Relaxed structures from a DFT study of the gas-phase silylation Ru(MeCp)2 + SiH4 → Ru(MeCp)(SiH3) + MeCpH; MeCpH: 1-methylcyclopentadiene

They can include metastable forms and fragments. Learned potentials proposed many of the starting structures.

A free molecule (6 C, 10 H, 1 Ru and 1 Si atoms, singlet), relaxed in ωB97X-D3(BJ):
18
pbc="F F F"
Ru -0.523 0.577 -0.947
C 1.387 -0.46 1.424
H 1.721 0.556 1.68
H 1.381 -1.063 2.347
H 2.121 -0.898 0.732
C 0.023 -0.429 0.802
C -0.511 -1.384 -0.143
H 0.04 -2.215 -0.583
C -1.871 -1.044 -0.406
H -2.549 -1.569 -1.078
C -2.206 0.089 0.421
H -3.17 0.598 0.439
C -1.064 0.459 1.165
H -0.998 1.284 1.873
Si 1.366 0.936 -2.078
H 0.535 1.953 -0.819
H 1.546 1.899 -3.22
H 2.774 0.709 -1.61

The products' complex (12 C, 18 H, 1 Ru and 1 Si atoms, singlet), relaxed in ωB97X-D3(BJ):
32
pbc="F F F"
Ru 0.545 0.132 -0.332
C -2.457 0.695 -1.641
H -2.636 -0.375 -1.82
H -2.894 0.959 -0.667
H -2.99 1.263 -2.421
C -0.99 1.009 -1.665
C -0.333 2.037 -0.93
H -0.818 2.74 -0.255
C 1.071 2.033 -1.286
H 1.824 2.728 -0.92
C 1.271 1.005 -2.245
H 2.219 0.741 -2.712
C 0.012 0.365 -2.464
H -0.166 -0.48 -3.131
C -1.673 -1.231 1.749
H -1.882 -2.15 2.325
H -2.466 -1.111 0.996
H -1.726 -0.381 2.446
C -0.319 -1.305 1.104
C -0.082 -1.883 -0.182
H -0.838 -2.242 -0.883
C 1.336 -1.831 -0.419
H 1.85 -2.144 -1.328
C 1.911 -1.224 0.737
H 2.986 -1.069 0.851
C 0.968 -1.51 1.901
H 1.065 -2.543 2.297
Si 0.961 1.376 1.654
H 0.987 2.855 1.407
H 2.262 1.133 2.353
H 1.077 -0.826 2.753
H -0.075 1.232 2.727

An intermediate (12 C, 18 H, 1 Ru and 1 Si atoms, singlet), relaxed in ωB97X-D3(BJ):
32
pbc="F F F"
Ru 0.696 0.599 0.309
C -0.187 -0.469 -2.982
H 0.796 -0.959 -3.033
H -0.951 -1.236 -2.797
H -0.391 -0.017 -3.966
C -0.215 0.59 -1.922
C -1.257 0.854 -1.022
H -2.172 0.27 -0.928
C -0.9 1.995 -0.216
H -1.533 2.477 0.528
C 0.36 2.48 -0.691
H 0.883 3.368 -0.34
C 0.828 1.557 -1.674
H 1.756 1.643 -2.239
C -2.223 -2.165 0.667
H -2.482 -2.792 1.537
H -2.511 -2.711 -0.244
H -2.843 -1.255 0.738
C -0.765 -1.828 0.663
C 0.186 -2.17 -0.249
H 0.028 -2.74 -1.165
C 1.461 -1.54 0.151
H 2.424 -1.732 -0.325
C 1.303 -1.076 1.484
H 2.088 -0.836 2.197
C -0.108 -0.972 1.685
H -0.58 -0.697 2.631
Si 0.998 1.838 2.264
H 1.601 3.189 2.053
H 1.84 1.175 3.304
H 2.174 1.042 0.626
H -0.303 2.117 2.955
